Computed properties of Rb4HI3 (P4/mmm)

This crystal was built from Rb4HCl3 (P4/mmm; itself a randomly generated crystal) by replacing Cl by I.

Method
VASP relaxed the cell in PBEsol, with PBE PAW potentials (H, Rb_sv, I), a 520 eV cutoff, Gaussian smearing of 0.02 eV. That geometry also served for the hybrid PBE0@PBE (GPAW). A copy was also relaxed with the machine-learned potential SevenNet-l3i5.

Computing times, on virtual CPUs of a shared server
Method | k-points | One run
PBEsol (VASP) | 5×5×2 | not given
r2SCAN (GPAW) | 5×5×2 | 3.5 min on 2 CPUs
PBE0@PBE (GPAW) | 3×3×1 | 44 s on 2 CPUs
SevenNet-l3i5 | n/a | under 1 s on 1 CPU
One run is the wall time to compute the 8-atom cell from scratch, at fixed geometry with those k-points, plus any analysis of its bands, orbitals and charges, which differs between methods.

A machine-learned potential finds that this structure, once disturbed, distorts and gains at least 14 meV per atom. The PBE0@PBE k-mesh misses a band edge, which was reached by a step of 0.35 eV along the PBEsol bands. Spin-orbit coupling is left out of the properties listed below, though the crystal holds I. The formation energy's elemental references include the I2 molecule.

Structure
The crystal is tetragonal (P4/mmm). Its primitive cell in extended XYZ format, in Å:
8
Lattice="5.064 0 0 0 5.064 0 0 0 14.0714" pbc="T T T"
H 2.532 2.532 7.036
I 0 0 3.57
I 0 0 10.501
I 2.532 2.532 0
Rb 2.532 2.532 10.22
Rb 0 0 7.036
Rb 2.532 2.532 3.851
Rb 0 0 0

Properties
Property | PBEsol | PBE0@PBE | SevenNet-l3i5
Band gap (eV) | 2.87 | 4.68 | n/a
Formation energy (eV/atom) | −1.227 | n/a | −1.189
Volume per atom (Å³) | 45.11 | n/a | 47.66
Bulk modulus (GPa) | 11 | n/a | 11
Harmonic-mean electron mass (m_e) | 0.387 | n/a | n/a

In PBEsol the gap is indirect; the valence edge is mainly H s; the conduction edge is mainly I s and Rb s.

Stability
At 0 K, PBEsol finds it unstable, with imaginary vibration at the zone centre (down to 103i cm⁻¹).